Relaxed structures: Pt2Al3 with Ga on 5 of 12 Al sites

The cell and atoms relaxed within their starting symmetry. The learned potential PET-MAD chose the sites of any additives.

The crystal (Al7Ga5Pt8), relaxed in r2SCAN:
20
Lattice="6.6905 0.0214 0.0006 -1.3718 6.5532 -0.0026 -2.6587 -3.29 7.3243" pbc="T T T"
Al 2.659 3.287 0
Al -1.359 6.543 -0.001
Al 2.753 0.488 1.224
Pt 0.676 2.192 1.21
Ga -1.268 3.761 1.216
Pt 3.309 5.455 1.237
Pt 0.68 -0.52 2.426
Ga 5.253 1.174 2.432
Pt 3.299 2.742 2.431
Al 1.234 4.443 2.435
Al 5.346 -1.611 3.661
Al 1.335 1.639 3.66
Ga 1.44 -1.156 4.874
Pt -0.662 0.503 4.889
Ga -2.597 2.093 4.883
Pt 2.018 3.834 4.869
Pt -0.676 -2.18 6.127
Al 3.932 -0.468 6.108
Pt 1.988 1.114 6.101
Ga -0.099 2.8 6.116
